Relaxed structures from a DFT study of the aqueous cleavage of the Si-N bond of Si(NH2)3-NHSiH3 (a cluster model of silicon nitride) by HF with H3PO4; 3 further explicit waters, its parts already together

They can include metastable forms and fragments. Learned potentials proposed many of the starting structures.

The reactants' complex (1 F, 20 H, 4 N, 7 O, 1 P and 2 Si atoms, singlet), relaxed in B3LYP-D4 in a continuum of water:
35
pbc="F F F"
N 0.914 -0.878 0.663
Si 1.263 0.879 0.41
N 0.216 1.196 -1.032
N 2.911 0.985 0.149
N 0.678 1.861 1.637
Si 1.422 2.362 3.131
F -2.28 0.396 -0.498
O -2.039 -1.566 -2.107
P -1.15 -2.787 -1.595
O -1.712 -3.36 -0.327
O -1.293 -3.822 -2.817
O 0.312 -2.402 -1.573
O -2.185 2.477 1.178
O 1.107 -0.391 -3.152
O -1.721 -1.291 1.523
H -0.025 -1.016 1.131
H 1.615 -1.33 1.263
H -0.793 0.91 -0.872
H 0.556 0.672 -1.883
H 3.45 0.24 -0.289
H 3.399 1.878 0.125
H -0.311 2.155 1.531
H 2.028 3.714 3.025
H 2.485 1.393 3.486
H 0.38 2.394 4.185
H -2.338 1.712 0.574
H -2.154 -0.806 -1.452
H 0.834 -1.455 -0.22
H -2.174 -4.226 -2.894
H 0.206 2.193 -1.282
H -2.702 2.277 1.972
H 0.862 -1.215 -2.652
H 2.073 -0.409 -3.223
H -2.047 -0.614 0.884
H -1.787 -2.124 1

The products' complex (1 F, 20 H, 4 N, 7 O, 1 P and 2 Si atoms, singlet), relaxed in B3LYP-D4 in a continuum of water:
35
pbc="F F F"
N -3.273 -2.388 -1.562
Si -3 -0.587 -0.871
N -1.863 -1.167 0.297
N -2.869 1.197 -0.138
N 3.098 -0.559 2.285
Si 4.097 0.279 3.447
F -4.608 -0.553 -0.542
O 1.059 0.984 1.443
P 0.993 1.111 -0.144
O -0.144 2.061 -0.438
O 2.338 1.441 -0.728
O 0.633 -0.363 -0.667
O -1.269 2.188 -2.866
O 4.313 -0.404 -0.518
O -2.56 -0.13 -2.382
H -3.677 -3.031 -0.873
H -2.403 -2.817 -1.896
H -1.768 -0.671 1.184
H -0.252 -0.7 -0.338
H -3.184 1.247 0.837
H -1.891 1.559 -0.162
H 3.554 -0.726 1.377
H 3.279 0.531 4.657
H 4.511 1.562 2.831
H 5.318 -0.469 3.85
H -0.741 2.201 -2.023
H -3.913 -2.38 -2.364
H -3.446 1.866 -0.657
H 4.09 -1.125 -1.126
H 2.697 -1.443 2.609
H -1.777 -2.168 0.47
H 3.586 0.261 -0.636
H -0.62 2.055 -3.574
H 1.821 0.391 1.783
H -2.128 0.747 -2.566

An intermediate (1 F, 20 H, 4 N, 7 O, 1 P and 2 Si atoms, singlet), relaxed in B3LYP-D4 in a continuum of water:
35
pbc="F F F"
N -0.572 0.4 1.222
Si -0.357 -1.398 0.783
N 0.961 -1.72 -0.316
N -1.511 -1.104 -0.77
N -1.49 -2.48 1.483
Si -1.365 -3.255 3.031
F 0.675 -1.514 2.137
O 1.475 2.677 -2.583
P 1.164 1.211 -2.53
O -0.292 0.818 -2.494
O 1.887 0.442 -3.757
O 1.954 0.574 -1.302
O 0.584 3.971 -0.306
O -1.687 2.322 -0.64
O 1.891 1.898 1.139
H 0.348 0.867 1.354
H -1.05 0.471 2.129
H 1.774 -2.17 0.104
H 1.578 -0.312 -0.947
H -2.434 -0.731 -0.525
H -1.086 -0.439 -1.451
H -2.336 -2.707 0.962
H -1.309 -2.287 4.155
H -2.588 -4.084 3.191
H -0.182 -4.146 3.138
H 0.918 3.601 -1.16
H -1.096 1.014 0.562
H -1.686 -1.976 -1.281
H 1.518 0.672 -4.626
H 1.052 3.427 0.36
H 0.743 -2.194 -1.193
H -1.006 3.004 -0.441
H -1.283 1.831 -1.393
H 2.69 1.841 1.684
H 2.116 1.476 0.281

An intermediate (1 F, 20 H, 4 N, 7 O, 1 P and 2 Si atoms, singlet), relaxed in B3LYP-D4 in a continuum of water:
35
pbc="F F F"
N -0.015 2.124 -0.473
Si 1.169 0.789 0.308
N 1.026 -0.257 -1.373
N 2.368 -0.673 0.88
N 1.404 1.726 1.799
Si 0.458 1.626 3.221
F 2.489 1.545 -0.461
O -2.576 -0.832 -2.823
P -2.396 -1.48 -1.48
O -1.182 -2.354 -1.292
O -3.748 -2.331 -1.245
O -2.454 -0.384 -0.325
O -0.856 1.228 -3.156
O 0.157 -2.759 0.991
O -0.23 -0.032 0.937
H -0.835 2.257 0.125
H -0.369 1.937 -1.424
H 1.944 -0.531 -1.733
H 0.568 0.267 -2.135
H 2.692 -0.49 1.834
H 3.208 -0.749 0.298
H 2.172 2.394 1.812
H -0.972 2.01 3.039
H 1.034 2.571 4.22
H 0.45 0.277 3.855
H -0.687 1.401 -4.093
H 0.465 3.027 -0.508
H -0.318 -3.322 1.62
H -3.749 -2.841 -0.418
H -1.514 0.484 -3.123
H 0.464 -1.114 -1.272
H -0.406 -2.724 0.172
H 1.919 -1.598 0.893
H -0.102 -0.977 1.17
H -1.575 -0.217 0.16

An intermediate (1 F, 20 H, 4 N, 7 O, 1 P and 2 Si atoms, singlet), relaxed in B3LYP-D4 in a continuum of water:
35
pbc="F F F"
N -1.138 -0.588 -1.832
Si -1.441 0.115 -0.037
N -1.69 1.099 1.633
N -0.825 1.836 -0.807
N -2.014 -1.425 0.626
Si -1.08 -2.62 1.42
F -3.003 0.593 -0.51
O 2.132 1.133 -0.333
P 1.542 0.321 0.926
O 2.463 -0.816 1.285
O 1.273 1.346 2.001
O 0.198 -0.293 0.392
O 2.756 -2.532 -0.778
O 0.301 3.737 1.214
O 1.811 -0.566 -2.397
H -0.14 -0.595 -2.104
H -1.652 -0.089 -2.564
H -0.786 1.287 2.091
H -2.175 1.996 1.533
H -0.528 2.551 -0.12
H -1.574 2.263 -1.36
H 2.697 -1.946 0.026
H -0.036 -3.252 0.567
H -0.388 -2.139 2.648
H -2.008 -3.707 1.844
H 2.108 0.588 -1.168
H 3.7 -2.723 -0.886
H -3.013 -1.607 0.552
H -1.457 -1.56 -1.865
H -0.021 1.727 -1.432
H 0.755 2.916 1.539
H 0.997 4.26 0.791
H -2.246 0.532 2.276
H 2.198 -1.357 -1.936
H 2.287 -0.486 -3.237

An intermediate (1 F, 20 H, 4 N, 7 O, 1 P and 2 Si atoms, singlet), relaxed in B3LYP-D4 in a continuum of water:
35
pbc="F F F"
N -1.01 0.888 1.188
Si -0.663 -0.887 0.839
N 1.068 -1.156 0.296
N -1.14 -0.595 -1.013
N -1.83 -2.112 1.019
Si -2.182 -3.02 2.467
F -0.153 -1.037 2.447
O 0.949 3.092 -1.452
P 1.69 1.78 -1.644
O 0.869 0.752 -2.425
O 3.045 2.088 -2.508
O 2.252 1.191 -0.346
O 1.545 -1.846 -2.489
O -1.634 2.667 -0.92
O 1.373 2.177 1.961
H -0.155 1.361 1.581
H -1.722 0.963 1.926
H 1.616 -1.645 1.012
H 1.568 -0.226 0.105
H -2.074 -0.182 -1.113
H -0.471 0.019 -1.541
H -2.408 -2.359 0.217
H -2.634 -2.149 3.579
H -3.281 -3.952 2.113
H -1.016 -3.809 2.934
H 2.491 -1.972 -2.649
H -1.329 1.495 0.396
H -1.166 -1.479 -1.535
H 2.857 2.517 -3.358
H 1.395 -0.863 -2.559
H 1.184 -1.672 -0.599
H -2.009 3.488 -0.569
H -0.682 2.884 -1.14
H 1.795 1.866 1.111
H 1.862 1.73 2.668

An intermediate (1 F, 20 H, 4 N, 7 O, 1 P and 2 Si atoms, singlet), relaxed in B3LYP-D4 in a continuum of water:
35
pbc="F F F"
N 0.324 1.325 0.625
Si -0.009 0.925 -1.245
N 0.585 -0.859 -0.914
N 1.829 1.45 -1.607
N -1.81 0.443 -0.711
Si -2.977 0.029 -2.024
F -0.493 2.529 -1.454
O -0.861 -3.019 2.96
P -1.212 -1.736 2.243
O -2.695 -1.246 2.768
O -1.444 -1.881 0.737
O -0.249 -0.58 2.553
O 3.224 -0.344 0.258
O 2.367 -0.904 2.756
O -0.288 0.492 -2.879
H 0.052 0.573 1.313
H -0.203 2.161 0.896
H 0.636 -1.386 -1.79
H -0.057 -1.384 -0.279
H 2.073 1.247 -2.581
H 2.526 0.966 -1.016
H -2.207 1.202 -0.144
H -2.564 -1.25 -2.626
H -3.057 1.137 -2.992
H -4.286 -0.134 -1.348
H -1.778 -0.391 -0.063
H 1.302 1.54 0.84
H 1.969 2.457 -1.477
H 1.369 -0.805 2.714
H -2.728 -1.137 3.731
H 1.528 -0.893 -0.489
H 2.656 -0.301 3.455
H 2.974 -0.535 1.202
H 3.97 -0.928 0.059
H -0.47 1.237 -3.468

An intermediate (1 F, 20 H, 4 N, 7 O, 1 P and 2 Si atoms, singlet), relaxed in B3LYP-D4 in a continuum of water:
35
pbc="F F F"
N -1.598 -0.008 1.305
Si -0.121 -1.034 0.626
N 1.491 -1.793 -0.193
N -0.872 -0.834 -1.157
N -0.892 -2.612 0.834
Si -0.768 -3.649 2.197
F 0.613 -1.119 2.142
O -0.111 1.966 -1.492
P -1.338 2.883 -1.241
O -0.984 4.35 -1.193
O -2.2 2.61 -2.615
O -2.165 2.379 -0.07
O 3.221 1.146 0.322
O 2.446 2.822 -1.685
O 0.685 0.597 0.416
H -1.805 0.88 0.784
H -1.412 0.265 2.275
H 1.306 -2.722 -0.583
H 2.219 -1.923 0.518
H -1.892 -0.945 -1.157
H -0.681 0.095 -1.573
H -1.486 -2.965 0.086
H -1.581 -4.863 1.919
H 0.626 -4.094 2.478
H -1.278 -3.043 3.458
H 3.066 1.828 -0.384
H -2.459 -0.562 1.326
H -0.521 -1.534 -1.82
H -3.002 3.155 -2.657
H 3.558 1.637 1.087
H 1.916 -1.23 -0.937
H 2.493 3.769 -1.483
H 1.478 2.6 -1.664
H 1.684 0.722 0.497
H 0.362 1.227 -0.364
